Relaxed structures: Fm-3m Au(111) on I-42d AgGaTe2(101)

12 cells of Au(111) on 2 of AgGaTe2(101), with [2-31] along [11-1]; the film is strained by +0.4% and −2.4% in the plane and +1.4% along its normal. The learned potential PET-MAD placed the film on the substrate, for up to three pairs of terminations. DFT then relaxed up to 6 Å on each side of the interface, with the rest of the substrate held and the rest of the film rigid, and the same atoms of each slab alone.

The interface (Ag16Au60Ga16Te32), relaxed in r2SCAN+rVV10:
124
Lattice="-3.1598 6.8112 0 -9.4794 -6.8112 0 0 0 46.08" pbc="T T F"
Te -7.819 -5.548 6.637
Te -4.66 1.263 6.637
Te -7.886 -1.323 7.577
Te -4.727 5.488 7.577
Ga -6.712 -3.6 7.847
Ga -3.552 3.211 7.847
Ga -9.507 -6.21 8.505
Ga -6.348 0.601 8.505
Te -7.775 2.736 9.269
Te -1.456 2.736 9.269
Ag -9.338 -1.855 9.885
Ag -3.018 -1.855 9.885
Te -11.207 0.058 10.645
Te -4.888 0.058 10.645
Ag -9.51 2.126 11.349
Ag -3.191 2.126 11.349
Te -7.899 -2.535 12.163
Te -4.74 4.276 12.163
Ga -6.32 -0.518 12.764
Ga -3.16 6.293 12.764
Te -7.788 1.551 13.464
Te -1.468 1.551 13.464
Ga -9.479 -3.191 14.163
Ga -6.32 3.62 14.163
Te -11.059 -1.174 14.764
Te -4.74 -1.173 14.764
Ag -9.479 0.948 15.563
Ag -3.16 0.948 15.563
Te -8.011 -3.794 16.263
Te -4.852 3.017 16.263
Ag -6.32 -1.725 16.963
Ag -3.16 5.086 16.963
Te -7.899 0.396 17.762
Te -1.58 0.396 17.762
Ga -9.479 -4.398 18.362
Ga -6.32 2.414 18.362
Te -10.947 -2.328 19.062
Te -4.628 -2.328 19.062
Ga -9.479 -0.259 19.762
Ga -3.16 -0.259 19.762
Te -7.899 -5.053 20.363
Te -4.74 1.758 20.363
Ag -6.32 -2.932 21.161
Ag -3.16 3.88 21.161
Te -8.011 -0.863 21.861
Te -1.692 -0.862 21.861
Ag -9.479 -5.604 22.561
Ag -6.32 1.207 22.561
Te -10.969 -3.426 23.289
Te -7.887 3.339 23.36
Ga -9.458 -1.38 24.008
Ga -3.157 -1.446 23.975
Te -4.69 0.589 24.708
Te -11.039 0.609 24.766
Ga -3.152 2.702 25.187
Ga -6.428 -4.048 25.298
Te -4.501 4.856 25.84
Te -7.768 -1.887 25.964
Te -1.882 1.605 27.233
Ag -12.012 -0.045 27.347
Te -8.181 1.794 27.308
Ag -5.367 0.442 27.406
Ag -9.719 -2.983 27.469
Ag -5.909 3.356 27.533
Au -10.959 -1.394 29.573
Au -3.58 0.861 29.575
Au -8.088 -5.376 29.683
Au -5.697 -3.679 29.651
Au -5.952 -0.888 29.735
Au -0.916 -0.324 29.741
Au -8.622 0.221 29.702
Au -3.897 3.716 29.654
Au -8.277 -2.547 29.789
Au -3.337 -1.922 29.769
Au -1.243 2.604 29.788
Au -6.172 1.929 29.868
Au -9.054 -4.043 32.15
Au -6.65 -2.345 32.146
Au -9.326 -1.182 32.132
Au -4.294 -0.59 32.146
Au -11.932 -0.054 32.145
Au -1.944 1.073 32.104
Au -9.579 1.649 32.113
Au -7.21 3.343 32.145
Au -2.2 3.936 32.126
Au -6.968 0.494 32.164
Au -4.539 2.232 32.16
Au -4.827 5.056 32.161
Au -9.76 -5.519 34.529
Au -7.39 -3.816 34.529
Au -10.023 -2.681 34.529
Au -5.02 -2.113 34.529
Au -7.653 -0.978 34.529
Au -2.65 -0.41 34.529
Au -10.287 0.157 34.529
Au -5.284 0.725 34.529
Au -7.917 1.86 34.529
Au -2.914 2.428 34.529
Au -5.547 3.563 34.529
Au -3.177 5.266 34.529
Au -8.094 -5.332 36.937
Au -5.724 -3.629 36.937
Au -8.357 -2.494 36.937
Au -3.354 -1.926 36.937
Au -10.991 -1.358 36.937
Au -5.988 -0.791 36.937
Au -0.985 -0.223 36.937
Au -8.621 0.344 36.937
Au -3.618 0.912 36.937
Au -6.251 2.047 36.937
Au -1.248 2.615 36.937
Au -3.881 3.75 36.937
Au -9.061 -4.003 39.405
Au -6.691 -2.3 39.405
Au -9.324 -1.165 39.405
Au -4.321 -0.597 39.405
Au -11.957 -0.03 39.405
Au -6.954 0.538 39.405
Au -1.951 1.105 39.405
Au -9.587 1.673 39.405
Au -4.584 2.241 39.405
Au -7.218 3.376 39.405
Au -2.215 3.943 39.405
Au -4.848 5.079 39.405

The strained slab of Fm-3m Au(111) alone (Au60), relaxed in r2SCAN+rVV10:
60
Lattice="-3.1598 6.8112 0 -9.4794 -6.8112 0 0 0 23.04" pbc="T T F"
Au -8.044 -5.395 6.726
Au -5.674 -3.692 6.726
Au -8.307 -2.557 6.726
Au -3.304 -1.989 6.727
Au -10.94 -1.422 6.726
Au -5.937 -0.854 6.726
Au -0.934 -0.287 6.727
Au -8.57 0.281 6.726
Au -3.567 0.849 6.727
Au -6.2 1.984 6.727
Au -1.197 2.552 6.726
Au -3.831 3.687 6.727
Au -9.046 -4.039 9.144
Au -6.676 -2.336 9.144
Au -9.309 -1.201 9.144
Au -4.306 -0.633 9.144
Au -11.942 -0.065 9.144
Au -6.939 0.502 9.144
Au -1.936 1.07 9.144
Au -9.572 1.637 9.144
Au -4.57 2.205 9.144
Au -7.203 3.34 9.144
Au -2.2 3.908 9.144
Au -4.833 5.043 9.144
Au -9.76 -5.538 11.523
Au -7.39 -3.835 11.523
Au -10.023 -2.7 11.523
Au -5.02 -2.132 11.523
Au -7.653 -0.997 11.523
Au -2.65 -0.43 11.523
Au -10.286 0.138 11.523
Au -5.283 0.706 11.523
Au -7.916 1.841 11.523
Au -2.913 2.408 11.523
Au -5.546 3.544 11.523
Au -3.177 5.246 11.523
Au -8.094 -5.351 13.931
Au -5.724 -3.648 13.931
Au -8.357 -2.513 13.931
Au -3.354 -1.945 13.931
Au -10.99 -1.378 13.931
Au -5.987 -0.81 13.931
Au -0.984 -0.242 13.931
Au -8.62 0.325 13.931
Au -3.617 0.893 13.931
Au -6.251 2.028 13.931
Au -1.248 2.595 13.931
Au -3.881 3.731 13.931
Au -9.06 -4.022 16.4
Au -6.691 -2.32 16.4
Au -9.324 -1.184 16.4
Au -4.321 -0.617 16.4
Au -11.957 -0.049 16.4
Au -6.954 0.518 16.4
Au -1.951 1.086 16.4
Au -9.587 1.654 16.4
Au -4.584 2.221 16.4
Au -7.217 3.356 16.4
Au -2.214 3.924 16.4
Au -4.847 5.059 16.4

The interface (Ag16Au60Ga16Te32), relaxed in r2SCAN+rVV10:
124
Lattice="-3.1598 6.8112 0 -9.4794 -6.8112 0 0 0 46.08" pbc="T T F"
Te -5.369 -2.787 6.639
Te -2.209 4.024 6.639
Ag -9.644 -4.25 7.363
Ag -6.484 2.561 7.363
Ag -9.834 -1.406 8.069
Ag -3.514 -1.406 8.069
Te -10.905 1.196 8.551
Te -4.585 1.196 8.551
Ga -6.234 -3.451 9
Ga -3.075 3.361 9
Te -7.75 -1.418 9.815
Te -4.59 5.393 9.815
Ga -9.465 -6.113 10.493
Ga -6.306 0.698 10.493
Te -7.892 2.707 11.081
Te -1.572 2.707 11.081
Ag -9.479 -1.984 11.898
Ag -3.16 -1.984 11.898
Te -11.171 0.085 12.598
Te -4.852 0.085 12.598
Ag -9.479 2.154 13.297
Ag -3.16 2.154 13.297
Te -7.899 -2.535 14.096
Te -4.74 4.276 14.096
Ga -6.32 -0.518 14.697
Ga -3.16 6.293 14.697
Te -7.788 1.551 15.397
Te -1.468 1.551 15.397
Ga -9.479 -3.191 16.097
Ga -6.32 3.62 16.097
Te -11.059 -1.174 16.697
Te -4.74 -1.173 16.697
Ag -9.479 0.948 17.496
Ag -3.16 0.948 17.496
Te -8.011 -3.794 18.196
Te -4.852 3.017 18.196
Ag -6.32 -1.725 18.896
Ag -3.16 5.086 18.896
Te -7.899 0.396 19.695
Te -1.58 0.396 19.695
Ga -9.479 -4.398 20.295
Ga -6.32 2.414 20.295
Te -10.947 -2.328 20.995
Te -4.628 -2.328 20.995
Ga -9.479 -0.259 21.695
Ga -3.16 -0.259 21.695
Te -7.899 -5.053 22.296
Te -4.74 1.758 22.296
Ag -6.367 -2.892 23.102
Ag -3.188 3.907 23.117
Te -8.039 -0.804 23.799
Te -1.738 -0.836 23.815
Ag -9.404 -5.653 24.53
Ag -6.146 1.126 24.599
Te -7.859 3.224 25.198
Te -1.525 3.282 25.262
Ga -3.32 -1.476 25.853
Ga -9.594 -1.416 25.86
Te -11.014 0.597 26.772
Te -4.572 0.598 26.83
Ga -6.114 -4.239 27.34
Te -7.514 -1.835 27.424
Ga -2.65 2.394 27.504
Te -4.487 4.635 27.453
Au -1.026 1.857 29.466
Au -6.21 4.019 29.595
Au -8.162 -3.349 29.694
Au -8.345 -0.462 29.738
Au -11.008 0.66 29.656
Au -5.943 1.183 29.705
Au -8.531 2.353 29.667
Au -10.738 -2.142 29.754
Au -5.626 -1.644 29.819
Au -3.359 0.06 29.758
Au -3.874 5.883 29.802
Au -3.568 2.919 29.881
Au -8.816 -4.797 32.045
Au -6.45 -3.132 32.147
Au -11.701 -0.818 32.143
Au -1.689 0.332 32.139
Au -9.331 0.864 32.091
Au -6.957 2.569 32.09
Au -9.066 -1.966 32.156
Au -4.049 -1.427 32.159
Au -6.704 -0.274 32.156
Au -4.335 1.428 32.172
Au -1.929 3.154 32.192
Au -4.595 4.272 32.154
Au -9.538 -6.3 34.522
Au -7.168 -4.598 34.522
Au -9.802 -3.462 34.522
Au -4.799 -2.895 34.522
Au -7.432 -1.76 34.522
Au -2.429 -1.192 34.522
Au -10.065 -0.624 34.522
Au -5.062 -0.057 34.522
Au -7.695 1.078 34.522
Au -2.692 1.646 34.522
Au -5.325 2.781 34.522
Au -2.955 4.484 34.522
Au -8.136 -3.275 36.93
Au -10.769 -2.14 36.93
Au -5.766 -1.572 36.93
Au -8.399 -0.437 36.93
Au -3.396 0.13 36.93
Au -11.032 0.698 36.93
Au -6.029 1.266 36.93
Au -1.026 1.833 36.93
Au -8.663 2.401 36.93
Au -3.66 2.968 36.93
Au -6.293 4.104 36.93
Au -3.923 5.806 36.93
Au -8.839 -4.785 39.398
Au -6.469 -3.082 39.398
Au -9.103 -1.947 39.398
Au -4.1 -1.379 39.398
Au -11.736 -0.812 39.398
Au -6.733 -0.244 39.398
Au -1.73 0.324 39.398
Au -9.366 0.891 39.398
Au -4.363 1.459 39.398
Au -6.996 2.594 39.398
Au -1.993 3.162 39.398
Au -4.626 4.297 39.398
